Relaxed structures from a DFT study of Mn at the coincidence interface of Cu(111) with Al-terminated α-Al2O3(0001)

They can include metastable forms and reference structures, such as a clean host or a free molecule. Learned potentials proposed many of the starting structures, and made any amorphous part.

A periodic cell (Al32Cu94MnO48, net moment 4.5 μB), relaxed in r2SCAN with the first 29 atoms held:
175
Lattice="8.8491 2.1896 0 -6.3208 6.5688 0 0 0 25.072" pbc="T T T"
O 0.329 1.472 20.946
O -5.209 5.547 20.946
O 1.09 8.306 20.946
O -2.054 2.278 20.986
O 4.766 2.576 20.965
O 2.378 3.343 20.965
O -0.176 3.919 20.971
O -2.837 4.761 20.971
O 4.236 5.027 20.965
O 1.584 5.838 20.986
O -0.777 6.645 20.971
O -3.319 7.209 20.986
Al 1.89 1.812 21.514
Al 6.335 2.918 21.514
Al -1.263 5.108 21.515
Al 3.155 6.215 21.514
Cu -2.489 2.88 23.58
Cu 0.013 2.957 23.582
Cu -3.765 5.079 23.582
Cu 1.279 5.161 23.58
Cu -2.58 7.284 23.58
Cu -0.038 7.289 23.582
Cu 2.517 2.939 23.73
Cu 5.046 2.898 23.73
Cu 3.817 5.109 23.73
Cu 1.235 0.764 23.788
Cu 7.571 2.875 23.788
Cu 2.574 7.307 23.788
Cu -1.263 5.108 23.91
Cu -1.241 2.207 0.645
Cu -3.768 6.536 0.644
Cu 1.245 6.559 0.646
Cu 1.257 2.199 0.687
Cu 3.785 2.175 0.657
Cu 6.323 2.158 0.685
Cu -2.549 4.333 0.684
Cu 0.055 4.364 0.68
Cu 2.54 4.387 0.66
Cu 5.078 4.361 0.658
Cu -6.311 6.561 0.727
Cu -1.272 6.605 0.684
Cu 3.825 6.567 0.685
Cu 0.014 1.448 2.739
Cu 2.537 1.436 2.712
Cu 5.064 1.453 2.737
Cu -1.246 3.636 2.719
Cu 1.29 3.634 2.737
Cu 3.807 3.632 2.716
Cu 6.344 3.63 2.713
Cu -5.036 5.818 2.738
Cu -2.512 5.816 2.719
Cu 0.008 5.821 2.717
Cu 2.54 5.83 2.713
Cu 5.066 5.81 2.74
Cu 1.274 8.008 2.737
Cu 1.286 0.703 4.794
Cu -2.505 2.891 4.785
Cu 0.015 2.895 4.785
Cu 2.546 2.898 4.784
Cu 5.073 2.899 4.786
Cu 7.605 2.897 4.795
Cu -3.771 5.086 4.788
Cu -1.246 5.083 4.786
Cu 1.283 5.091 4.781
Cu 3.809 5.083 4.787
Cu -2.515 7.274 4.78
Cu 0.018 7.272 4.779
Cu 2.546 7.275 4.794
Cu 1.283 2.157 6.844
Cu 3.792 2.165 6.837
Cu 6.344 2.159 6.835
Cu 0.021 4.339 6.833
Cu 5.086 4.337 6.85
Cu -2.506 4.351 6.841
Cu 2.554 4.364 6.85
Cu -1.239 6.539 6.831
Cu 3.816 6.541 6.843
Cu -1.244 2.155 6.873
Cu -6.293 6.54 6.855
Cu -3.765 6.541 6.867
Cu 1.287 6.539 6.857
Cu 5.035 1.445 8.839
Cu 0.035 1.408 8.924
Cu -1.265 3.619 8.91
Cu 1.316 3.626 8.873
Cu 3.816 3.614 8.9
Cu -5.031 5.799 8.912
Cu -2.466 5.819 8.911
Cu 0.031 5.755 8.881
Cu 5.09 5.77 8.87
Cu 1.305 8.009 8.893
Cu 2.532 1.416 8.96
Cu 6.361 3.587 8.964
Cu 2.557 5.826 8.95
Cu -0.061 7.278 10.736
Cu 0.095 2.93 10.828
Cu -3.728 4.98 10.825
Cu 5.069 2.836 10.986
Cu 2.543 2.898 10.974
Cu 3.854 5.077 10.955
Cu 1.276 0.667 11.081
Cu -2.497 2.852 11.066
Cu 7.644 2.851 11.116
Cu -1.218 5.057 11.067
Cu 1.313 5.082 11.086
Cu -2.511 7.249 11.094
Cu 2.561 7.292 11.057
Cu -0.845 2.444 12.841
Cu -3.798 6.024 12.844
Cu 3.801 3.656 12.856
Mn 0.708 6.874 12.911
Al 0.039 0.046 13.613
Al 4.374 1.114 13.625
Al 1.275 4.302 13.613
Al 5.669 5.488 13.624
O 0.747 2.831 14.325
O 5.195 3.975 14.348
O -4.235 4.487 14.305
O 2.798 4.712 14.349
O 0.227 5.533 14.333
O 2.043 7.28 14.338
O -0.349 7.976 14.285
O -1.068 1.151 14.375
O 3.352 2.289 14.366
O -1.63 3.615 14.354
O -2.373 6.17 14.365
O -4.766 6.91 14.386
Al 1.887 1.838 15.317
Al 6.304 2.912 15.291
Al -1.266 5.103 15.294
Al 3.172 6.207 15.284
Al -0.642 2.55 15.629
Al 3.786 3.656 15.634
Al -3.788 5.843 15.633
Al 0.634 6.928 15.677
O 7.297 1.896 16.54
O 4.942 2.571 16.535
O -0.281 4.09 16.539
O 6.706 4.275 16.549
O -2.64 4.769 16.548
O 4.145 5.188 16.541
O 1.79 5.861 16.542
O -0.872 6.47 16.542
O 3.55 7.564 16.537
O 2.876 0.807 16.558
O 0.515 1.491 16.555
O 2.286 3.192 16.552
Al 0.001 0.001 17.46
Al 4.42 1.095 17.469
Al -3.16 3.284 17.464
Al 1.262 4.378 17.469
Al 1.896 1.825 17.916
Al 6.317 2.922 17.909
Al -1.268 5.105 17.912
Al 3.165 6.202 17.907
O -0.977 1.037 18.757
O 3.451 2.132 18.769
O 0.851 3.019 18.762
O -1.777 3.608 18.766
O 5.275 4.112 18.765
O -4.132 4.322 18.758
O 2.648 4.706 18.765
O 0.288 5.415 18.763
O -2.304 6.301 18.767
O -4.933 6.892 18.759
O 2.115 7.392 18.753
O -0.511 7.987 18.756
Al -0.635 2.553 19.806
Al 3.792 3.65 19.815
Al -3.79 5.841 19.806
Al 0.634 6.93 19.805
Al 4.432 1.1 20.043
Al 1.266 4.37 20.043
Al 5.681 5.476 20.042
Al -6.32 6.568 20.027

A periodic cell (Al32Cu94MnO48, net moment 4.5 μB), relaxed in r2SCAN with the first 29 atoms held:
175
Lattice="8.8491 2.1896 0 -6.3208 6.5688 0 0 0 25.072" pbc="T T T"
O 0.329 1.472 20.946
O -5.209 5.547 20.946
O 1.09 8.306 20.946
O -2.054 2.278 20.986
O 4.766 2.576 20.965
O 2.378 3.343 20.965
O -0.176 3.919 20.971
O -2.837 4.761 20.971
O 4.236 5.027 20.965
O 1.584 5.838 20.986
O -0.777 6.645 20.971
O -3.319 7.209 20.986
Al 1.89 1.812 21.514
Al 6.335 2.918 21.514
Al -1.263 5.108 21.515
Al 3.155 6.215 21.514
Cu -2.489 2.88 23.58
Cu 0.013 2.957 23.582
Cu -3.765 5.079 23.582
Cu 1.279 5.161 23.58
Cu -2.58 7.284 23.58
Cu -0.038 7.289 23.582
Cu 2.517 2.939 23.73
Cu 5.046 2.898 23.73
Cu 3.817 5.109 23.73
Cu 1.235 0.764 23.788
Cu 7.571 2.875 23.788
Cu 2.574 7.307 23.788
Cu -1.263 5.108 23.91
Cu -1.248 2.211 0.644
Cu -3.775 6.539 0.643
Cu 1.238 6.563 0.644
Cu 1.25 2.203 0.686
Cu 3.778 2.179 0.657
Cu 6.317 2.161 0.685
Cu -2.556 4.337 0.681
Cu 0.049 4.368 0.681
Cu 2.534 4.391 0.657
Cu 5.072 4.364 0.657
Cu -1.28 6.609 0.682
Cu 3.818 6.571 0.685
Cu 2.531 8.754 0.728
Cu 2.523 1.441 2.711
Cu 0.001 1.456 2.74
Cu 5.05 1.459 2.736
Cu -1.258 3.643 2.716
Cu 1.278 3.641 2.735
Cu 3.794 3.639 2.713
Cu 6.332 3.637 2.711
Cu -5.05 5.825 2.74
Cu -2.525 5.822 2.715
Cu -0.005 5.83 2.716
Cu 2.527 5.838 2.711
Cu 5.053 5.816 2.735
Cu 1.26 8.015 2.739
Cu 1.265 0.713 4.796
Cu -2.522 2.902 4.778
Cu -0.002 2.908 4.784
Cu 2.529 2.905 4.78
Cu 5.056 2.908 4.78
Cu 7.586 2.908 4.797
Cu -3.791 5.094 4.784
Cu -1.265 5.095 4.781
Cu 1.262 5.104 4.778
Cu 3.79 5.094 4.779
Cu -2.536 7.279 4.777
Cu -0.003 7.283 4.784
Cu 2.524 7.286 4.797
Cu 1.26 2.171 6.84
Cu 3.775 2.167 6.83
Cu 6.32 2.172 6.84
Cu -2.529 4.366 6.834
Cu -0.007 4.362 6.834
Cu 2.529 4.377 6.832
Cu 5.065 4.353 6.832
Cu -1.266 6.548 6.834
Cu 3.789 6.554 6.839
Cu -1.264 2.175 6.867
Cu -3.796 6.547 6.866
Cu 1.256 6.554 6.865
Cu 2.526 8.741 6.865
Cu 0.007 1.429 8.922
Cu 2.504 1.426 8.938
Cu 5.022 1.439 8.852
Cu -1.298 3.644 8.91
Cu 3.789 3.627 8.856
Cu 6.337 3.617 8.942
Cu 1.279 3.654 8.853
Cu -5.072 5.81 8.925
Cu -2.503 5.834 8.913
Cu -0.005 5.781 8.91
Cu 2.521 5.842 8.935
Cu 5.066 5.792 8.852
Cu 1.261 8.022 8.925
Cu 0.056 2.967 10.816
Cu -3.761 4.996 10.827
Cu -0.099 7.283 10.82
Cu 5.04 2.849 10.911
Cu 2.496 2.926 10.91
Cu 3.829 5.096 10.899
Cu 1.233 0.695 11.081
Cu -2.537 2.861 11.096
Cu 7.604 2.877 11.089
Cu -1.268 5.079 11.077
Cu 1.289 5.101 11.098
Cu -2.558 7.29 11.092
Cu 2.53 7.304 11.079
Cu -0.817 2.413 12.836
Cu -3.819 6.053 12.838
Cu 0.843 6.84 12.836
Mn 3.793 3.647 12.919
Al -3.129 3.351 13.623
Al 1.19 4.368 13.625
Al -6.319 6.566 13.624
Al -1.85 7.6 13.621
O 3.399 2.255 14.322
O 0.769 2.846 14.315
O 5.196 4.002 14.323
O -4.237 4.476 14.315
O 2.785 4.685 14.324
O -0.323 7.997 14.315
O -1.06 1.158 14.374
O -1.597 3.617 14.371
O 0.194 5.562 14.372
O -2.386 6.142 14.371
O -4.783 6.905 14.373
O 2.055 7.256 14.373
Al 1.897 1.83 15.29
Al 6.315 2.913 15.29
Al -1.263 5.107 15.322
Al 3.168 6.199 15.291
Al -0.629 2.551 15.632
Al -3.794 5.837 15.632
Al 0.633 6.934 15.631
Al 3.793 3.648 15.675
O 2.883 0.81 16.542
O 0.525 1.487 16.548
O 7.299 1.897 16.548
O 4.945 2.573 16.536
O 2.287 3.187 16.536
O 6.706 4.277 16.541
O 4.148 5.182 16.537
O 1.792 5.856 16.542
O 3.557 7.559 16.548
O -0.281 4.082 16.556
O -2.642 4.769 16.556
O -0.867 6.471 16.557
Al -3.156 3.284 17.469
Al 1.263 4.381 17.469
Al -6.32 6.567 17.456
Al -1.897 7.658 17.469
Al 1.895 1.821 17.909
Al 6.325 2.918 17.909
Al -1.263 5.108 17.92
Al 3.16 6.206 17.909
O -0.973 1.04 18.757
O 3.451 2.131 18.762
O 0.856 3.017 18.76
O -1.776 3.608 18.77
O 5.279 4.11 18.762
O -4.133 4.318 18.76
O 2.651 4.703 18.762
O 0.292 5.414 18.77
O -2.305 6.301 18.77
O -4.931 6.891 18.757
O 2.115 7.393 18.757
O -0.512 7.988 18.76
Al -0.633 2.554 19.806
Al 3.793 3.648 19.814
Al -3.79 5.84 19.806
Al 0.634 6.931 19.806
Al 4.432 1.1 20.043
Al 1.267 4.37 20.043
Al 5.681 5.476 20.043
Al -6.32 6.568 20.026

A periodic cell (Al32Cu95MnO48, net moment 4.5 μB), relaxed in r2SCAN with the first 29 atoms held:
176
Lattice="8.8491 2.1896 0 -6.3208 6.5688 0 0 0 25.072" pbc="T T T"
O 0.329 1.472 20.946
O -5.209 5.547 20.946
O 1.09 8.306 20.946
O -2.054 2.278 20.986
O 4.766 2.576 20.965
O 2.378 3.343 20.965
O -0.176 3.919 20.971
O -2.837 4.761 20.971
O 4.236 5.027 20.965
O 1.584 5.838 20.986
O -0.777 6.645 20.971
O -3.319 7.209 20.986
Al 1.89 1.812 21.514
Al 6.335 2.918 21.514
Al -1.263 5.108 21.515
Al 3.155 6.215 21.514
Cu -2.489 2.88 23.58
Cu 0.013 2.957 23.582
Cu -3.765 5.079 23.582
Cu 1.279 5.161 23.58
Cu -2.58 7.284 23.58
Cu -0.038 7.289 23.582
Cu 2.517 2.939 23.73
Cu 5.046 2.898 23.73
Cu 3.817 5.109 23.73
Cu 1.235 0.764 23.788
Cu 7.571 2.875 23.788
Cu 2.574 7.307 23.788
Cu -1.263 5.108 23.91
Cu -1.243 2.206 0.636
Cu 3.782 2.17 0.647
Cu 2.537 4.385 0.649
Cu 5.076 4.357 0.648
Cu -3.771 6.531 0.632
Cu 1.24 6.557 0.637
Cu 1.253 2.198 0.678
Cu 6.319 2.154 0.677
Cu -2.553 4.329 0.672
Cu 0.054 4.362 0.672
Cu -1.276 6.603 0.677
Cu 3.822 6.564 0.676
Cu 2.533 8.749 0.719
Cu 0.007 1.445 2.724
Cu 2.53 1.427 2.691
Cu 5.058 1.446 2.722
Cu -1.25 3.635 2.699
Cu 1.285 3.63 2.72
Cu 3.801 3.624 2.692
Cu 6.339 3.627 2.695
Cu -5.044 5.813 2.72
Cu -2.52 5.809 2.699
Cu 0.002 5.82 2.704
Cu 2.532 5.825 2.694
Cu 5.06 5.803 2.717
Cu 1.266 8.004 2.724
Cu 3.8 5.068 4.747
Cu 1.274 0.693 4.764
Cu -2.509 2.89 4.751
Cu 0.007 2.894 4.759
Cu 2.54 2.883 4.75
Cu 5.069 2.887 4.755
Cu 7.593 2.894 4.775
Cu -3.781 5.074 4.758
Cu -1.255 5.082 4.763
Cu 1.272 5.087 4.759
Cu -2.524 7.26 4.753
Cu 0.009 7.267 4.77
Cu 2.532 7.265 4.768
Cu 1.269 2.147 6.794
Cu 3.793 2.141 6.795
Cu -1.255 2.159 6.838
Cu 6.333 2.152 6.827
Cu -2.511 4.349 6.811
Cu 0.003 4.344 6.807
Cu 2.541 4.345 6.794
Cu 5.09 4.331 6.786
Cu -3.782 6.52 6.822
Cu -1.251 6.535 6.818
Cu 1.272 6.529 6.847
Cu 3.799 6.511 6.79
Cu 2.533 8.713 6.817
Cu 1.282 3.623 8.806
Cu 3.839 3.616 8.789
Cu -5.066 5.743 8.827
Cu 5.092 5.759 8.803
Cu 0.013 1.394 8.855
Cu 2.519 1.402 8.869
Cu 5.03 1.43 8.85
Cu -1.266 3.614 8.9
Cu 6.361 3.588 8.928
Cu -2.484 5.819 8.885
Cu 0.006 5.758 8.885
Cu 2.531 5.786 8.907
Cu 1.276 7.987 8.904
Cu 0.125 2.877 10.815
Cu 2.602 2.988 10.765
Cu -3.755 4.961 10.754
Cu -0.113 7.248 10.799
Cu 1.238 0.528 10.874
Cu 5.077 2.847 10.938
Cu 3.855 5.092 10.87
Cu -2.522 2.85 11.035
Cu -1.261 5.031 11.05
Cu 2.504 7.227 11.036
Cu 7.622 2.826 11.078
Cu 1.269 5.067 11.087
Cu -2.567 7.275 11.093
Mn 1.866 1.878 12.769
Cu -0.923 2.393 12.792
Cu 3.809 3.712 12.789
Cu -3.752 5.921 12.808
Cu 0.832 6.851 12.816
Al -3.17 3.298 13.63
Al 1.257 4.456 13.634
Al -1.827 7.623 13.605
Al 2.465 8.728 13.601
O 1.502 0.4 14.317
O 3.337 2.215 14.306
O 0.835 2.876 14.294
O 5.185 3.971 14.346
O -4.227 4.497 14.314
O -0.311 8.002 14.321
O -1.053 1.171 14.391
O -1.611 3.609 14.362
O 2.816 4.706 14.363
O 0.188 5.57 14.384
O -2.387 6.17 14.386
O 2.05 7.247 14.385
Al 6.305 2.913 15.298
Al -1.268 5.106 15.313
Al 3.175 6.208 15.304
Al 1.895 1.833 15.411
Al -0.659 2.553 15.634
Al 3.796 3.671 15.625
Al -3.776 5.832 15.632
Al 0.629 6.934 15.642
O 4.926 2.571 16.528
O -0.273 4.078 16.542
O 4.15 5.194 16.546
O 3.561 7.582 16.533
O 2.87 0.796 16.564
O 0.511 1.502 16.561
O 7.294 1.9 16.554
O 2.303 3.194 16.56
O 6.699 4.276 16.554
O -2.637 4.764 16.556
O 1.792 5.867 16.558
O -0.872 6.468 16.563
Al 8.844 2.188 17.464
Al -3.16 3.284 17.477
Al 1.263 4.387 17.474
Al -1.894 7.663 17.475
Al 6.32 2.921 17.913
Al -1.266 5.111 17.921
Al 3.161 6.202 17.915
Al 1.896 1.827 17.959
O -0.975 1.041 18.759
O 3.455 2.132 18.772
O 0.849 3.023 18.766
O -1.776 3.61 18.769
O 5.276 4.111 18.766
O -4.133 4.323 18.761
O 2.65 4.704 18.769
O 0.29 5.414 18.769
O -2.307 6.304 18.771
O -4.935 6.89 18.763
O 2.117 7.395 18.756
O -0.512 7.989 18.76
Al -0.638 2.554 19.813
Al 3.794 3.651 19.822
Al -3.789 5.839 19.813
Al 0.634 6.931 19.809
Al 4.434 1.099 20.049
Al 1.266 4.371 20.049
Al 5.681 5.476 20.047
Al 2.528 8.757 20.032

A periodic cell (Al32Cu95MnO48, net moment 4.6 μB), relaxed in r2SCAN with the first 29 atoms held:
176
Lattice="8.8491 2.1896 0 -6.3208 6.5688 0 0 0 25.072" pbc="T T T"
O 0.329 1.472 20.946
O -5.209 5.547 20.946
O 1.09 8.306 20.946
O -2.054 2.278 20.986
O 4.766 2.576 20.965
O 2.378 3.343 20.965
O -0.176 3.919 20.971
O -2.837 4.761 20.971
O 4.236 5.027 20.965
O 1.584 5.838 20.986
O -0.777 6.645 20.971
O -3.319 7.209 20.986
Al 1.89 1.812 21.514
Al 6.335 2.918 21.514
Al -1.263 5.108 21.515
Al 3.155 6.215 21.514
Cu -2.489 2.88 23.58
Cu 0.013 2.957 23.582
Cu -3.765 5.079 23.582
Cu 1.279 5.161 23.58
Cu -2.58 7.284 23.58
Cu -0.038 7.289 23.582
Cu 2.517 2.939 23.73
Cu 5.046 2.898 23.73
Cu 3.817 5.109 23.73
Cu 1.235 0.764 23.788
Cu 7.571 2.875 23.788
Cu 2.574 7.307 23.788
Cu -1.263 5.108 23.91
Cu -1.254 2.207 0.63
Cu -3.776 6.537 0.63
Cu 1.236 6.555 0.629
Cu 1.246 2.199 0.674
Cu 3.776 2.176 0.65
Cu 6.315 2.155 0.673
Cu -2.562 4.331 0.666
Cu 0.05 4.36 0.667
Cu 2.534 4.386 0.651
Cu 5.068 4.358 0.651
Cu -1.281 6.608 0.669
Cu 3.817 6.567 0.674
Cu 2.528 8.75 0.713
Cu -0.01 1.447 2.71
Cu 2.517 1.439 2.693
Cu 5.046 1.453 2.718
Cu -1.266 3.634 2.685
Cu 1.275 3.631 2.716
Cu 3.79 3.63 2.711
Cu 6.324 3.623 2.691
Cu -5.052 5.823 2.711
Cu -2.53 5.817 2.686
Cu -0.007 5.82 2.687
Cu 2.528 5.828 2.693
Cu 5.047 5.808 2.716
Cu 1.26 7.999 2.708
Cu -2.535 2.879 4.737
Cu -0.014 2.89 4.739
Cu -3.799 5.091 4.742
Cu -1.271 5.083 4.728
Cu 1.27 5.09 4.739
Cu -2.548 7.278 4.74
Cu -0.001 7.267 4.742
Cu 1.244 0.714 4.758
Cu 2.521 2.897 4.775
Cu 5.048 2.89 4.777
Cu 7.574 2.873 4.753
Cu 3.79 5.081 4.775
Cu 2.537 7.276 4.759
Cu -2.547 4.341 6.747
Cu 0 4.342 6.746
Cu -1.283 2.106 6.774
Cu 6.307 2.135 6.828
Cu 1.237 2.168 6.825
Cu 3.76 2.155 6.834
Cu 5.06 4.328 6.835
Cu 2.529 4.365 6.833
Cu -1.278 6.546 6.751
Cu 1.292 6.549 6.788
Cu 3.8 6.542 6.825
Cu -3.838 6.564 6.787
Cu 2.517 8.72 6.835
Cu -1.288 3.53 8.695
Cu -2.592 5.845 8.717
Cu 0.043 5.814 8.717
Cu -0.015 1.393 8.89
Cu 2.478 1.433 8.943
Cu 5.001 1.41 8.855
Cu 3.781 3.608 8.886
Cu 6.314 3.569 8.947
Cu 1.268 3.651 8.853
Cu -5.082 5.803 8.9
Cu 2.54 5.822 8.936
Cu 5.076 5.77 8.855
Cu 1.26 7.991 8.904
Cu -1.291 5.026 10.462
Cu 0.008 2.946 10.771
Cu -3.744 4.999 10.805
Cu -0.112 7.207 10.794
Cu 3.826 5.074 10.943
Cu 5.022 2.815 10.967
Cu 2.484 2.915 10.967
Cu 2.56 7.279 11.047
Cu 1.201 0.706 11.061
Cu 7.574 2.814 11.077
Cu -2.521 2.861 11.086
Cu 1.23 5.086 11.096
Cu -2.559 7.224 11.078
Mn -1.246 5.142 12.743
Cu -0.787 2.325 12.805
Cu 3.791 3.647 12.843
Cu -3.909 6.06 12.816
Cu 0.906 6.922 12.808
Al 0.003 0.005 13.641
Al 4.452 1.185 13.607
Al 1.326 4.319 13.618
Al 5.608 5.455 13.608
O 0.755 2.853 14.342
O -1.653 3.68 14.292
O -4.223 4.491 14.34
O 0.182 5.49 14.314
O -2.307 6.174 14.305
O -0.317 7.987 14.34
O -1.057 1.171 14.397
O 3.359 2.282 14.37
O 5.199 3.96 14.37
O 2.828 4.714 14.371
O -4.776 6.903 14.396
O 2.05 7.261 14.393
Al 1.896 1.837 15.313
Al 6.315 2.914 15.312
Al 3.173 6.203 15.313
Al -1.263 5.11 15.403
Al -0.617 2.542 15.634
Al 3.795 3.651 15.648
Al -3.809 5.838 15.636
Al 0.64 6.952 15.634
O 2.893 0.799 16.542
O 6.715 4.297 16.54
O 1.775 5.858 16.541
O 0.529 1.486 16.562
O 7.302 1.905 16.561
O 4.948 2.58 16.559
O 2.29 3.187 16.559
O -0.286 4.077 16.559
O -2.646 4.78 16.558
O 4.145 5.186 16.559
O -0.856 6.473 16.56
O 3.553 7.561 16.562
Al 0.001 0.001 17.472
Al 4.425 1.099 17.476
Al 1.269 4.38 17.476
Al 5.689 5.472 17.476
Al 1.897 1.826 17.919
Al 6.322 2.918 17.919
Al 3.163 6.205 17.919
Al -1.263 5.11 17.958
O -0.974 1.042 18.761
O 3.452 2.131 18.769
O 0.852 3.021 18.764
O -1.777 3.608 18.773
O 5.281 4.112 18.769
O -4.129 4.322 18.764
O 2.65 4.706 18.769
O 0.295 5.415 18.773
O -2.307 6.305 18.773
O -4.93 6.893 18.762
O 2.116 7.393 18.761
O -0.511 7.985 18.765
Al -0.633 2.552 19.813
Al 3.794 3.649 19.818
Al -3.792 5.841 19.813
Al 0.636 6.932 19.813
Al 0.001 0 20.032
Al 4.433 1.101 20.049
Al 1.268 4.369 20.049
Al 5.68 5.476 20.049

A periodic cell (Al32Cu94MnO48, net moment 4.2 μB), relaxed in r2SCAN with the first 29 atoms held:
175
Lattice="8.8491 2.1896 0 -6.3208 6.5688 0 0 0 25.072" pbc="T T T"
O 0.329 1.472 20.946
O -5.209 5.547 20.946
O 1.09 8.306 20.946
O -2.054 2.278 20.986
O 4.766 2.576 20.965
O 2.378 3.343 20.965
O -0.176 3.919 20.971
O -2.837 4.761 20.971
O 4.236 5.027 20.965
O 1.584 5.838 20.986
O -0.777 6.645 20.971
O -3.319 7.209 20.986
Al 1.89 1.812 21.514
Al 6.335 2.918 21.514
Al -1.263 5.108 21.515
Al 3.155 6.215 21.514
Cu -2.489 2.88 23.58
Cu 0.013 2.957 23.582
Cu -3.765 5.079 23.582
Cu 1.279 5.161 23.58
Cu -2.58 7.284 23.58
Cu -0.038 7.289 23.582
Cu 2.517 2.939 23.73
Cu 5.046 2.898 23.73
Cu 3.817 5.109 23.73
Cu 1.235 0.764 23.788
Cu 7.571 2.875 23.788
Cu 2.574 7.307 23.788
Cu -1.263 5.108 23.91
Cu -1.241 2.213 0.643
Cu -3.767 6.542 0.643
Cu 1.245 6.565 0.646
Cu 1.257 2.205 0.685
Cu 3.786 2.18 0.658
Cu 6.323 2.163 0.686
Cu -2.549 4.34 0.682
Cu 0.056 4.37 0.68
Cu 2.541 4.393 0.657
Cu 5.079 4.366 0.657
Cu -6.313 6.567 0.726
Cu -1.271 6.611 0.683
Cu 3.825 6.573 0.683
Cu 2.538 1.446 2.712
Cu 0.014 1.459 2.738
Cu 5.064 1.463 2.74
Cu -1.245 3.649 2.716
Cu 1.293 3.645 2.736
Cu 3.809 3.642 2.714
Cu 6.345 3.642 2.712
Cu -5.037 5.83 2.735
Cu -2.511 5.827 2.717
Cu 0.009 5.834 2.719
Cu 2.541 5.839 2.71
Cu 5.068 5.822 2.735
Cu 1.274 8.019 2.74
Cu 1.284 0.719 4.792
Cu -2.502 2.909 4.779
Cu 0.016 2.914 4.779
Cu 2.552 2.911 4.782
Cu 5.078 2.913 4.788
Cu 7.604 2.913 4.796
Cu -3.773 5.104 4.78
Cu -1.244 5.103 4.787
Cu 1.285 5.108 4.782
Cu 3.816 5.099 4.778
Cu -2.514 7.288 4.784
Cu 0.02 7.289 4.789
Cu 2.546 7.287 4.792
Cu 1.285 2.18 6.831
Cu 3.804 2.179 6.845
Cu -2.511 4.378 6.829
Cu 0.023 4.368 6.832
Cu 2.569 4.386 6.831
Cu 5.096 4.36 6.844
Cu -6.299 6.55 6.848
Cu -1.237 6.562 6.843
Cu 3.819 6.559 6.839
Cu -1.241 2.181 6.864
Cu 6.347 2.179 6.851
Cu -3.771 6.562 6.867
Cu 1.288 6.558 6.872
Cu 1.334 3.666 8.844
Cu 0.036 1.422 8.896
Cu 2.529 1.448 8.946
Cu 5.051 1.464 8.877
Cu 3.838 3.643 8.884
Cu -1.271 3.657 8.895
Cu -5.041 5.815 8.91
Cu -2.477 5.85 8.905
Cu 0.029 5.786 8.911
Cu 5.094 5.795 8.87
Cu 1.299 8.024 8.928
Cu 6.377 3.622 8.968
Cu 2.567 5.849 8.95
Cu -3.732 5.003 10.822
Cu -0.06 7.307 10.816
Cu 2.588 2.948 10.94
Mn 0.108 2.964 10.868
Cu 5.092 2.878 10.985
Cu 3.858 5.105 10.966
Cu 1.305 0.664 11.05
Cu -2.505 2.881 11.087
Cu 7.654 2.872 11.12
Cu -1.257 5.132 11.072
Cu 1.326 5.148 11.086
Cu -2.523 7.306 11.082
Cu 2.568 7.319 11.093
Cu -3.778 6.052 12.843
Cu 0.836 6.845 12.847
Cu -0.88 2.428 12.886
Cu 3.803 3.645 12.862
Al 4.447 1.1 13.646
Al 1.254 4.358 13.638
Al 5.657 5.49 13.647
Al 2.527 8.757 13.64
O 3.368 2.269 14.344
O 0.746 2.846 14.301
O -4.24 4.491 14.31
O 2.806 4.702 14.345
O -0.318 7.99 14.311
O -1.06 1.15 14.398
O -1.639 3.608 14.367
O 5.197 3.972 14.354
O 0.206 5.544 14.353
O -2.379 6.165 14.355
O -4.782 6.909 14.362
O 2.052 7.258 14.377
Al 1.887 1.837 15.288
Al 6.307 2.905 15.303
Al -1.265 5.107 15.297
Al 3.17 6.198 15.295
Al -0.641 2.55 15.642
Al 3.788 3.648 15.631
Al -3.794 5.843 15.629
Al 0.633 6.927 15.63
O 2.876 0.808 16.545
O 0.52 1.487 16.548
O 4.938 2.573 16.544
O 2.282 3.189 16.538
O -0.284 4.085 16.547
O -2.643 4.769 16.546
O 4.145 5.181 16.542
O 1.787 5.86 16.549
O -0.872 6.468 16.546
O 3.556 7.562 16.546
O 7.294 1.89 16.554
O 6.706 4.274 16.557
Al 1.262 4.38 17.464
Al 5.688 5.473 17.465
Al -1.9 7.66 17.463
Al 2.526 8.756 17.455
Al 1.895 1.823 17.904
Al 6.318 2.917 17.91
Al -1.266 5.108 17.909
Al 3.16 6.202 17.906
O -0.976 1.038 18.759
O 3.448 2.13 18.766
O 0.853 3.017 18.76
O -1.777 3.611 18.768
O 5.277 4.11 18.769
O -4.134 4.32 18.76
O 2.649 4.704 18.766
O 0.288 5.413 18.768
O -2.306 6.301 18.768
O -4.933 6.893 18.758
O 2.117 7.392 18.759
O -0.514 7.986 18.762
Al -0.635 2.554 19.801
Al 3.792 3.648 19.81
Al -3.791 5.84 19.801
Al 0.634 6.93 19.801
Al 4.432 1.1 20.039
Al 1.266 4.37 20.039
Al 5.681 5.476 20.04
Al -6.32 6.568 20.024
